Relaxed structures from a DFT study of Si on C's site near the interface of SiO2 on the polar faces of 4H-SiC

They can include metastable forms and reference structures, such as a clean host or a free molecule. Learned potentials proposed many of the starting structures, and made any amorphous part.

A periodic cell (C90H8O63Si121), relaxed in HSE06:
282
Lattice="11.0972 0 0 -0.4268 11.089 0 -0.8096 0.6209 25.9901" pbc="T T T"
C 4.061 4.639 0.491
C 4.932 1.637 0.633
C 3.168 7.624 0.616
C 7.963 1.046 0.718
C 1.884 2.383 0.748
C 0.969 5.3 0.719
C 6.16 6.861 0.687
C 8.276 9.025 0.689
C 2.315 10.561 0.745
C 10.844 0.111 0.755
C 10.014 3.051 0.788
C 7.035 3.896 0.762
C 9.185 6.066 0.802
C 0.177 8.286 0.79
C 5.305 9.817 0.767
Si 3.626 2.905 1.214
Si 2.752 5.853 1.163
Si 7.038 10.322 1.25
Si 6.598 2.182 1.327
Si 5.738 5.131 1.283
Si 7.855 7.32 1.342
Si 4.88 8.082 1.312
Si 1.888 8.817 1.322
Si 4.033 11.044 1.344
Si 1.451 0.661 1.361
Si 0.606 3.579 1.382
Si 8.737 4.32 1.387
Si -0.227 6.584 1.432
Si 9.98 9.497 1.369
Si 9.63 1.364 1.492
C 3.62 2.912 3.133
C 2.75 5.846 3.116
C 1.455 0.668 3.233
C 6.597 2.163 3.207
C 5.729 5.111 3.185
C 7.876 7.319 3.226
C 4.886 8.063 3.189
C 1.894 8.802 3.204
C 7.045 10.306 3.162
C 4.034 11.038 3.225
C 9.598 1.388 3.326
C 0.619 3.609 3.258
C 8.736 4.359 3.258
C -0.223 6.571 3.284
C 10 9.52 3.251
Si 6.199 0.437 3.805
Si 3.163 1.201 3.801
Si 5.309 3.386 3.826
Si 2.34 4.131 3.813
Si 7.437 5.595 3.848
Si 4.449 6.339 3.813
Si 1.494 7.072 3.841
Si 6.592 8.572 3.821
Si 3.6 9.28 3.811
Si 0.206 1.896 3.914
Si 8.297 2.636 3.881
Si 10.445 4.844 3.887
Si 9.581 7.804 3.883
Si 0.619 10.027 3.865
Si 8.728 10.749 3.89
C 6.215 0.429 5.677
C 3.151 1.208 5.683
C 5.311 3.379 5.731
C 2.342 4.133 5.727
C 7.442 5.596 5.741
C 4.456 6.339 5.72
C 1.489 7.075 5.737
C 6.591 8.565 5.726
C 3.599 9.262 5.685
C 0.194 1.899 5.789
C 8.295 2.637 5.762
C 10.443 4.849 5.764
C 9.585 7.807 5.766
C 0.625 10.032 5.763
C 8.729 10.753 5.773
Si 4.037 11.031 6.104
Si 1.475 0.672 6.395
Si 9.57 1.397 6.383
Si 6.585 2.141 6.368
Si 3.611 2.901 6.378
Si 0.64 3.629 6.378
Si 8.73 4.363 6.369
Si 5.73 5.107 6.356
Si 2.761 5.853 6.379
Si -0.218 6.576 6.367
Si 7.866 7.327 6.361
Si 4.889 8.062 6.362
Si 1.905 8.798 6.38
Si 10.016 9.531 6.396
Si 7.021 10.274 6.388
C 8.746 4.37 8.248
C 5.735 5.091 8.242
C -0.223 6.566 8.243
C 7.869 7.326 8.24
C 1.403 0.696 8.293
C 9.548 1.401 8.258
C 6.621 2.17 8.259
C 3.588 2.96 8.287
C 0.643 3.631 8.259
C 2.75 5.871 8.28
C 4.909 7.994 8.266
C 1.863 8.751 8.278
C 10.034 9.529 8.283
C 7.086 10.261 8.289
Si 4.037 11.03 8.266
Si 7.026 3.874 8.837
Si 9.167 6.11 8.827
Si 7.863 0.919 8.93
Si 1.904 2.409 8.937
Si 10.039 3.109 8.851
Si 4.019 4.654 8.919
Si 1.051 5.348 8.912
Si 6.179 6.79 8.89
Si 3.188 7.578 8.929
Si 0.183 8.266 8.904
Si 8.34 9.034 8.906
Si 10.389 11.281 8.911
Si 4.934 1.893 9.047
Si 5.481 9.617 9.015
Si 2.098 10.462 9.003
C 10.053 3.093 10.715
C 6.989 3.85 10.694
C 9.165 6.119 10.678
C 7.869 0.923 10.845
C 1.91 2.41 10.848
C 4.035 4.622 10.832
C 1.052 5.344 10.825
C 6.17 6.823 10.793
C 3.195 7.578 10.84
C 0.192 8.289 10.799
C 8.304 9.042 10.805
C -0.68 11.278 10.808
C 4.888 1.7 10.946
C 5.341 9.754 10.895
C 2.282 10.515 10.871
Si 8.736 4.356 11.105
Si 1.452 0.684 11.445
Si 5.773 5.091 11.401
Si -0.259 6.558 11.407
Si 7.886 7.297 11.396
Si 10.017 9.542 11.408
Si 9.581 1.429 11.469
Si 6.619 2.179 11.496
Si 3.593 2.925 11.543
Si 0.603 3.624 11.467
Si 2.762 5.851 11.467
Si 4.907 8.043 11.504
Si 1.885 8.789 11.459
Si 7.039 10.276 11.479
Si 4.02 11.001 11.476
C 8.74 4.336 12.828
C 1.467 0.685 13.295
C 5.817 5.079 13.284
C -0.286 6.531 13.306
C 7.902 7.268 13.293
C 1.872 8.787 13.327
C 10.018 9.559 13.277
C 9.584 1.456 13.449
C 6.631 2.181 13.419
C 0.562 3.629 13.422
C 2.781 5.859 13.373
C 4.92 8.046 13.437
C 7.03 10.281 13.36
C 4.018 10.98 13.409
C 3.576 2.931 13.495
Si 7.64 5.436 13.803
Si 8.361 2.885 13.899
Si 10.193 4.795 13.856
Si 4.553 6.292 13.943
Si 1.416 7.064 13.919
Si 9.597 7.814 13.855
Si 0.616 10.047 13.906
Si 6.169 0.427 13.984
Si 3.16 1.148 13.979
Si 0.222 1.88 14.017
Si 5.35 3.416 13.985
Si 6.668 8.523 13.981
Si 8.735 10.777 13.953
Si 2.241 4.2 14.062
Si 3.554 9.213 14.053
C 8.726 4.415 15.146
H 1.249 7.119 15.366
O 9.546 7.941 15.486
O 0.662 10.218 15.549
O 6.048 0.432 15.599
O 2.953 1.023 15.608
O 5.515 3.629 15.614
O 4.786 6.153 15.57
O 7.001 8.556 15.609
O 8.748 10.51 15.581
O 0.428 1.667 15.677
O 1.979 4.493 15.674
O 3.323 8.942 15.67
Si 8.497 8.999 16.14
Si 1.527 0.547 16.235
H 8.711 4.46 16.23
Si 5.177 4.91 16.541
H 10.402 1.773 17.099
Si 2.39 5.138 17.11
O 2.438 6.751 17.107
Si 3.072 8.247 17.128
Si 6.214 0.748 17.159
O 7.448 1.771 17.324
O 3.867 4.566 17.42
O 6.257 5.278 17.677
O 8.755 8.941 17.707
O 4.886 1.466 17.758
O 4.528 8.187 17.809
O 1.223 11.497 17.835
O 6.061 10.408 17.882
O 10.014 1.555 17.956
O 2.075 9.098 18.076
O 1.494 4.588 18.337
Si 8.6 2.158 18.387
O 8.699 3.78 18.515
O 8.935 6.477 18.717
Si 5.57 9.07 18.654
Si 8.383 7.984 18.948
Si 1.471 10.32 18.948
O 6.773 8.074 19.056
Si 4.544 2.217 19.155
O 2.982 2.603 19.281
Si 5.867 5.037 19.271
O 5.47 3.485 19.436
Si 8.684 5.07 19.493
Si 1.878 3.707 19.655
H 4.82 5.936 19.747
O 0.058 10.019 19.658
O 8.166 1.459 19.779
O 4.851 9.554 20.001
O 7.214 5.226 20.149
O 0.526 3.002 20.195
O 2.5 10.656 20.174
O 4.947 1.161 20.297
O 9.043 8.588 20.276
O 9.782 4.849 20.647
Si 4.048 10.763 20.681
Si 10.085 9.689 20.819
O 2.432 4.655 20.876
Si 8.669 1.164 21.277
Si -0.518 3.596 21.294
O 9.241 10.977 21.31
O 9.535 2.46 21.733
O 1.048 6.696 21.752
O -0.238 9.018 22.073
O 7.346 0.935 22.202
Si 1.65 5.248 22.17
O 4.514 10.677 22.229
O 0.411 4.218 22.488
Si 0.194 7.634 22.756
Si 5.623 11.53 23.063
O 9.97 6.794 23.212
O 2.531 5.508 23.501
O 5.227 1.578 23.831
O 1.147 7.915 24.038
O 8.834 4.462 24.112
O 4.107 3.704 24.217
O 9.764 2.036 24.323
O 5.077 5.995 24.299
O 3.935 8.185 24.267
O 6.676 8.25 24.272
O 2.377 10.114 24.328
O 8.71 10.379 24.332
O 6.166 10.657 24.296
O -0.003 11.25 24.331
O 2.627 1.58 24.356
Si 9.59 5.878 24.479
Si 3.68 5.18 24.597
Si 4.075 2.208 24.741
Si 5.321 7.515 24.811
Si 2.44 8.562 24.759
Si 7.317 9.672 24.827
Si 1.497 11.322 24.895
Si 9.629 11.629 24.885
Si 8.801 3.123 25.053
O 7.453 2.144 25.335
O -0.101 5.671 25.299
O 8.548 6.761 25.36
H 0.987 3.019 25.644
H 6.263 4.518 25.659
H -0.664 8.857 25.686
H 4.463 10.449 25.665

A periodic cell (C181H16O126Si241, charge +2), relaxed in HSE06:
564
Lattice="10.6704 11.089 0 -11.524 11.089 0 -0.8096 0.6209 25.9901" pbc="T T T"
C 4.057 4.631 0.504
C 3.63 15.73 0.496
C -7.932 7.627 0.632
C 3.165 7.62 0.618
C 4.502 12.725 0.638
C 0.965 5.298 0.725
C -4.946 6.865 0.705
C 6.158 6.856 0.693
C -2.83 9.03 0.704
C 8.275 9.024 0.697
C 2.311 10.559 0.747
C -3.565 12.135 0.735
C 7.534 12.134 0.726
C -6.593 12.722 0.653
C 0.54 16.391 0.725
C 1.883 2.38 0.768
C -1.087 3.05 0.797
C -1.918 6.067 0.807
C 0.171 8.285 0.793
C -5.797 9.818 0.788
C 5.302 9.814 0.771
C -8.783 10.561 0.767
C -0.683 11.2 0.76
C 10.421 11.201 0.773
C 1.454 13.473 0.751
C -1.513 14.139 0.795
C -4.494 14.976 0.782
C 6.603 14.985 0.772
C -2.34 17.154 0.809
C -0.246 19.378 0.811
Si 2.748 5.848 1.163
Si 7.036 10.321 1.248
Si -7.9 13.985 1.233
Si 3.197 13.997 1.209
Si 2.322 16.945 1.166
Si -3.249 7.322 1.346
Si -6.226 8.088 1.332
Si 4.878 8.077 1.307
Si 1.883 8.813 1.315
Si -4.068 10.327 1.27
Si 4.029 11.043 1.337
Si 6.167 13.271 1.328
Si -5.79 16.215 1.287
Si 5.305 16.222 1.287
Si -3.672 18.407 1.343
Si 1.466 19.909 1.346
Si 0.603 3.577 1.388
Si -2.363 4.319 1.389
Si -0.232 6.582 1.432
Si -1.124 9.498 1.368
Si -7.067 11.044 1.365
Si 1.02 11.75 1.355
Si -10.069 11.75 1.385
Si -4.932 13.263 1.352
Si 0.176 14.67 1.382
Si -2.789 15.407 1.391
Si -0.655 17.674 1.438
Si -1.545 20.587 1.376
Si -1.897 12.453 1.496
Si 9.202 12.452 1.498
C 2.747 5.838 3.121
C 3.19 14.005 3.134
C 2.32 16.938 3.124
C -3.225 7.32 3.234
C -6.223 8.074 3.219
C 4.883 8.057 3.19
C 1.889 8.797 3.203
C -4.067 10.312 3.193
C 7.039 10.304 3.169
C -7.066 11.037 3.245
C 4.028 11.035 3.23
C 1.025 11.757 3.233
C -4.933 13.238 3.24
C 6.166 13.252 3.216
C -7.907 13.985 3.164
C -5.798 16.195 3.193
C 5.297 16.205 3.193
C -3.651 18.405 3.231
C 1.475 19.897 3.236
C 0.615 3.607 3.268
C -2.366 4.358 3.265
C -0.227 6.569 3.289
C -1.103 9.52 3.255
C -10.06 11.757 3.266
C -1.927 12.476 3.334
C 9.169 12.476 3.336
C 0.19 14.7 3.264
C -2.791 15.445 3.266
C -0.651 17.661 3.293
C -1.528 20.609 3.261
Si 2.338 4.121 3.817
Si -3.664 5.597 3.848
Si 4.446 6.331 3.81
Si 1.492 7.064 3.834
Si -4.51 8.573 3.83
Si 6.589 8.567 3.816
Si 3.596 9.271 3.792
Si 5.766 11.525 3.796
Si 2.731 12.297 3.782
Si -6.218 14.471 3.838
Si 4.878 14.482 3.824
Si 1.909 15.225 3.81
Si -4.09 16.681 3.848
Si 4.017 17.435 3.818
Si 1.066 18.166 3.847
Si 0.205 1.894 3.921
Si -0.656 4.841 3.886
Si -1.52 7.803 3.879
Si -7.494 9.309 3.863
Si 0.613 10.025 3.851
Si 8.724 10.748 3.891
Si -2.377 10.75 3.892
Si -5.357 11.517 3.859
Si -8.344 12.267 3.855
Si -0.224 12.988 3.908
Si -3.231 13.722 3.886
Si 7.869 13.724 3.882
Si -1.083 15.934 3.889
Si -1.946 18.892 3.884
Si 0.188 21.116 3.878
C 2.339 4.122 5.733
C -3.658 5.599 5.745
C 4.453 6.332 5.722
C 1.49 7.068 5.74
C -4.509 8.567 5.734
C 6.585 8.56 5.727
C 3.596 9.254 5.677
C 5.775 11.517 5.688
C 2.719 12.307 5.673
C -6.215 14.462 5.741
C 4.881 14.476 5.736
C 1.913 15.227 5.73
C -4.085 16.681 5.745
C 4.023 17.438 5.727
C 1.061 18.17 5.745
C 0.191 1.895 5.798
C -0.658 4.847 5.768
C -1.513 7.808 5.768
C -7.493 9.306 5.76
C 0.622 10.031 5.761
C -2.374 10.755 5.778
C 8.716 10.751 5.779
C -5.357 11.503 5.753
C -8.346 12.26 5.76
C -0.23 12.989 5.791
C -3.231 13.721 5.769
C 7.862 13.723 5.77
C -1.083 15.939 5.771
C -1.944 18.895 5.77
C 0.189 21.121 5.774
Si 4.005 11.023 6.045
Si 1.902 8.792 6.344
Si 0.636 3.625 6.377
Si -2.373 4.365 6.364
Si 2.762 5.836 6.375
Si -0.22 6.574 6.356
Si -3.236 7.331 6.355
Si 4.89 8.049 6.35
Si -6.215 8.073 6.367
Si -1.091 9.531 6.382
Si -4.085 10.277 6.39
Si 7.01 10.266 6.378
Si -7.064 11.027 6.388
Si -10.047 11.757 6.402
Si 1.05 11.76 6.359
Si -1.95 12.486 6.372
Si 9.143 12.482 6.385
Si -4.941 13.221 6.373
Si 6.149 13.237 6.36
Si -7.914 13.976 6.384
Si 3.184 14.004 6.369
Si 0.213 14.724 6.375
Si -2.797 15.448 6.369
Si -5.794 16.185 6.354
Si 5.3 16.212 6.354
Si 2.331 16.949 6.377
Si -0.644 17.67 6.366
Si -3.659 18.409 6.357
Si 1.478 19.893 6.386
Si -1.515 20.618 6.393
C -2.357 4.365 8.246
C -5.372 5.13 8.245
C -0.207 6.573 8.239
C -3.23 7.339 8.235
Si 4.136 11.066 8.22
C -2.792 15.444 8.25
C -5.791 16.161 8.239
C -0.64 17.676 8.245
C -3.661 18.412 8.239
C 0.642 3.624 8.258
C 2.758 5.83 8.28
C 4.906 7.97 8.265
C -6.21 8.075 8.264
C -9.193 8.813 8.278
C 1.923 8.776 8.263
C -1.075 9.539 8.278
C -4.078 10.281 8.285
C 7.033 10.273 8.288
C -7.063 11.023 8.286
C -10.05 11.763 8.293
C 1.066 11.784 8.276
C -1.947 12.491 8.25
C 9.138 12.478 8.262
C -4.939 13.204 8.258
C 6.169 13.239 8.261
C -7.912 13.968 8.284
C 3.161 14.071 8.288
C 0.217 14.727 8.259
C 2.32 16.974 8.278
C -1.506 20.626 8.28
Si -4.09 3.899 8.843
Si -1.938 6.12 8.828
Si -4.525 14.925 8.838
Si -2.354 17.199 8.827
Si -1.057 3.103 8.854
Si 1.056 5.333 8.915
Si -4.932 6.849 8.891
Si 3.204 7.526 8.939
Si -7.912 7.594 8.919
Si 0.16 8.271 8.911
Si -2.807 9.048 8.905
Si -5.789 9.791 8.923
Si -8.767 10.532 8.917
Si -11.762 11.268 8.913
Si -0.709 11.272 8.918
Si -3.655 12.003 8.92
Si 7.443 12.008 8.944
Si -6.641 12.737 8.943
Si -9.615 13.487 8.927
Si 1.483 13.533 8.949
Si -1.483 14.205 8.852
Si -7.487 15.68 8.92
Si 3.589 15.775 8.924
Si 0.625 16.452 8.914
Si -5.339 17.848 8.894
Si -0.222 19.392 8.904
Si -3.196 20.112 8.914
Si 5.461 9.547 9.061
Si 2.019 10.425 9.051
Si 4.469 13.032 9.097
C -1.043 3.092 10.712
C -1.929 6.124 10.673
C -1.465 14.185 10.711
C -4.535 14.93 10.687
C 6.559 14.945 10.692
C -2.357 17.21 10.674
C 1.056 5.34 10.821
C -4.926 6.839 10.786
C -7.901 7.58 10.823
C 3.204 7.56 10.839
C 0.202 8.294 10.791
C -2.792 9.049 10.795
C -5.782 9.789 10.825
C -8.767 10.53 10.804
C 2.311 10.518 10.842
C -11.766 11.276 10.803
C -0.661 11.281 10.798
C -3.639 12.012 10.826
C 7.444 12.012 10.849
C -9.614 13.499 10.831
C 1.49 13.514 10.848
C -7.481 15.692 10.826
C 3.611 15.719 10.833
C 0.628 16.439 10.823
C -5.352 17.905 10.793
C -0.229 19.387 10.792
C -3.222 20.131 10.805
C 5.338 9.743 10.909
C -6.64 12.739 10.869
C 4.458 12.796 10.962
Si -2.355 4.357 11.102
Si -2.79 15.445 11.098
Si -5.322 5.108 11.402
Si -0.253 6.55 11.407
Si -3.21 7.303 11.393
Si -9.197 8.808 11.425
Si -1.081 9.545 11.405
Si -4.074 10.283 11.445
Si -10.049 11.766 11.413
Si 1.031 11.802 11.446
Si -5.748 16.166 11.401
Si -0.683 17.656 11.404
Si -3.635 18.381 11.401
Si -1.5 20.634 11.406
Si -1.504 1.427 11.47
Si 0.607 3.617 11.464
Si 2.769 5.826 11.468
Si 4.912 8.023 11.525
Si -6.193 8.069 11.471
Si 1.903 8.761 11.461
Si 7.05 10.277 11.49
Si -7.073 11 11.486
Si 4.049 11.008 11.507
Si -1.94 12.527 11.466
Si -4.916 13.251 11.458
Si 6.206 13.277 11.508
Si -7.921 13.985 11.508
Si 0.172 14.728 11.472
Si 2.335 16.953 11.467
Si 3.165 14.034 11.566
C -2.354 4.338 12.823
C -2.782 15.428 12.82
C -5.275 5.087 13.277
C -0.28 6.533 13.299
C -3.19 7.271 13.282
C -9.217 8.801 13.294
C 1.882 8.792 13.315
C -1.074 9.56 13.265
C -4.072 10.281 13.328
C -10.045 11.769 13.266
C 1.054 11.773 13.282
C -5.703 16.164 13.276
C -0.71 17.623 13.301
C -3.62 18.356 13.292
C -1.504 20.648 13.271
C -1.508 1.454 13.442
C 0.567 3.627 13.411
C 2.788 5.853 13.366
C 4.924 8.041 13.442
C -6.174 8.06 13.407
C 7.032 10.281 13.361
C -7.074 10.98 13.404
C 4.023 10.982 13.412
C -1.936 12.543 13.433
C -4.898 13.264 13.385
C 6.208 13.276 13.421
C 0.137 14.721 13.417
C 2.358 16.957 13.367
C -7.938 14.008 13.466
C 3.152 14.029 13.502
Si -3.452 5.441 13.8
Si -3.884 16.522 13.8
Si -2.726 2.888 13.9
Si -0.896 4.794 13.851
Si -6.54 6.307 13.933
Si 4.559 6.282 13.946
Si 1.424 7.059 13.912
Si -1.498 7.815 13.85
Si -10.474 10.05 13.89
Si 0.618 10.048 13.899
Si -2.367 10.776 13.935
Si -3.168 13.972 13.881
Si -1.332 15.887 13.853
Si 0.994 18.171 13.904
Si -1.923 18.905 13.856
Si 0.233 1.874 14.001
Si -4.429 8.529 13.964
Si 6.675 8.52 13.988
Si -7.54 9.218 14.041
Si 8.744 10.777 13.955
Si -5.353 11.518 13.974
Si 5.753 11.522 13.995
Si -8.36 12.234 13.968
Si 2.739 12.245 13.986
Si -0.203 12.973 14.011
Si -6.172 14.497 13.971
Si 4.93 14.518 13.991
Si 2.249 4.19 14.052
Si 3.562 9.209 14.062
Si 1.811 15.304 14.068
C -2.364 4.419 15.142
C -2.803 15.495 15.138
H 0.829 18.245 15.349
H 1.259 7.136 15.358
O -1.551 7.948 15.475
O -10.427 10.22 15.53
O 0.665 10.218 15.535
O -1.975 19.032 15.482
O 4.796 6.144 15.566
O -6.302 6.171 15.556
O -4.098 8.56 15.588
O 7.006 8.557 15.609
O -2.356 10.51 15.559
O 8.752 10.51 15.579
O -5.46 11.532 15.585
O 5.618 11.526 15.601
O -8.569 12.114 15.594
O 2.527 12.107 15.606
O -6.006 14.709 15.596
O 5.096 14.737 15.612
O 0.436 1.663 15.655
O 1.986 4.487 15.66
O -7.775 8.938 15.651
O 3.319 8.939 15.668
O 0.008 12.752 15.661
O 1.537 15.593 15.671
Si -2.606 9.002 16.133
Si -3.021 20.089 16.147
H -2.377 4.464 16.226
Si -9.993 11.635 16.228
Si 1.1 11.632 16.238
H -2.821 15.534 16.223
Si -6.34 15.985 16.537
Si 4.75 16.02 16.54
H -0.691 1.793 17.104
Si 2.395 5.129 17.104
O 2.444 6.744 17.092
Si 3.073 8.241 17.134
Si -8.028 8.253 17.119
H -1.122 12.88 17.112
Si 1.955 16.237 17.11
O 2.002 17.849 17.091
Si -5.307 11.839 17.154
Si 5.79 11.838 17.167
O -4.073 12.861 17.323
O 7.026 12.861 17.32
O -7.654 15.642 17.405
O 3.435 15.668 17.402
O -4.843 5.296 17.675
O -2.346 8.942 17.696
O -6.638 12.555 17.746
O -5.259 16.354 17.667
O -2.762 20.03 17.709
O -6.571 8.19 17.794
O 4.533 8.188 17.803
O -9.878 11.499 17.825
O 1.22 11.489 17.831
O 4.459 12.556 17.757
O -5.038 10.405 17.865
O 6.066 10.405 17.875
O -1.082 1.556 17.953
O -1.511 12.633 17.958
O -9.024 9.108 18.06
O 2.072 9.093 18.073
O 1.498 4.582 18.329
O 1.066 15.684 18.337
Si -2.923 13.245 18.392
Si 8.176 13.251 18.388
O -2.397 3.784 18.506
O -2.815 14.867 18.51
Si -5.529 9.07 18.645
O -2.159 6.48 18.711
Si 5.574 9.07 18.654
O -2.584 17.565 18.713
Si -2.716 7.985 18.942
Si -9.628 10.323 18.944
O -4.326 8.072 19.041
Si 1.47 10.314 18.952
Si -3.136 19.07 18.951
Si -6.979 13.303 19.149
O -4.746 19.163 19.052
Si 4.116 13.311 19.154
Si -5.229 5.045 19.273
O -8.54 13.69 19.276
O 2.555 13.698 19.272
Si -5.651 16.121 19.266
O -6.052 14.57 19.427
O 5.042 14.581 19.423
Si -2.41 5.073 19.489
Si -2.834 16.158 19.49
Si 1.879 3.704 19.653
O 0.058 10.015 19.658
Si 1.45 14.8 19.657
H -6.7 17.023 19.731
O -0.368 21.109 19.654
H -6.278 5.941 19.75
O -3.361 12.548 19.783
O 7.74 12.55 19.779
O -6.247 9.552 19.992
O 4.853 9.559 19.996
O -3.88 5.229 20.146
O -4.306 16.311 20.142
O 0.526 3.001 20.191
O -8.596 10.658 20.165
O 2.502 10.655 20.171
O 0.1 14.091 20.194
O -2.061 8.594 20.269
O -6.57 12.245 20.287
O 4.519 12.255 20.297
O -2.476 19.674 20.278
O -1.312 4.848 20.643
O -1.738 15.939 20.647
Si -7.048 10.761 20.674
Si 4.05 10.766 20.679
Si -1.016 9.689 20.82
Si -1.436 20.779 20.82
O 2.433 4.653 20.873
O 2.005 15.747 20.876
Si -0.516 3.595 21.291
O -1.855 10.978 21.314
O 9.242 10.977 21.309
Si -2.856 12.253 21.282
Si 8.244 12.253 21.277
Si -0.944 14.685 21.295
O -1.56 2.459 21.735
O -1.989 13.549 21.735
O 1.052 6.694 21.755
O 0.623 17.789 21.76
O -0.244 9.013 22.073
O -0.662 20.111 22.076
Si 1.652 5.243 22.17
O -6.583 10.677 22.224
O 4.516 10.678 22.228
O -4.178 12.024 22.21
O 6.922 12.023 22.204
Si 1.222 16.338 22.172
O 0.412 4.216 22.486
O -0.015 15.308 22.489
Si 0.192 7.63 22.754
Si -0.232 18.728 22.761
Si -5.478 11.527 23.063
Si 5.626 11.528 23.062
O -1.126 6.788 23.216
O -1.552 17.885 23.22
O 2.531 5.498 23.506
O 2.104 16.595 23.505
O -6.302 12.657 23.841
O 4.803 12.662 23.837
O 1.143 7.912 24.041
O -2.27 4.462 24.122
O -2.699 15.555 24.124
O 0.716 19.009 24.05
O -7.407 14.787 24.236
O 3.685 14.793 24.228
O -1.334 2.035 24.335
O -6.019 5.996 24.317
O -7.167 8.184 24.281
O -4.423 8.247 24.295
O 3.936 8.185 24.273
O -8.715 10.119 24.349
O 2.375 10.112 24.332
O -2.392 10.376 24.346
O -4.939 10.654 24.301
O 6.167 10.655 24.3
O -11.099 11.247 24.349
O -0.008 11.252 24.335
O -1.772 13.125 24.328
O -6.449 17.079 24.313
O -4.847 19.335 24.283
O -2.812 21.468 24.348
O -8.902 12.675 24.381
O 2.199 12.67 24.362
Si -1.509 5.876 24.482
Si -1.935 16.969 24.483
Si -7.847 16.262 24.603
Si 3.252 16.27 24.598
Si 3.65 13.295 24.739
Si -5.783 7.518 24.825
Si 5.32 7.512 24.814
Si -8.661 8.565 24.77
Si 2.438 8.558 24.755
Si -3.789 9.675 24.837
Si 7.317 9.671 24.831
Si -7.447 13.292 24.755
Si -9.6 11.324 24.913
Si 1.494 11.322 24.891
Si -1.475 11.63 24.886
Si 9.632 11.63 24.897
Si -2.298 3.123 25.059
Si -2.732 14.213 25.059
O -0.104 5.66 25.308
O 7.024 13.232 25.346
O -0.53 16.752 25.308
O -2.544 6.764 25.368
O -4.079 13.232 25.353
O -2.968 17.857 25.37
H 0.556 14.11 25.647
H 0.991 3.009 25.664
H -4.841 4.518 25.668
H -0.673 8.855 25.69
H 4.462 10.447 25.669
H -6.637 10.45 25.685
H -5.272 15.583 25.678
H -1.073 19.953 25.707
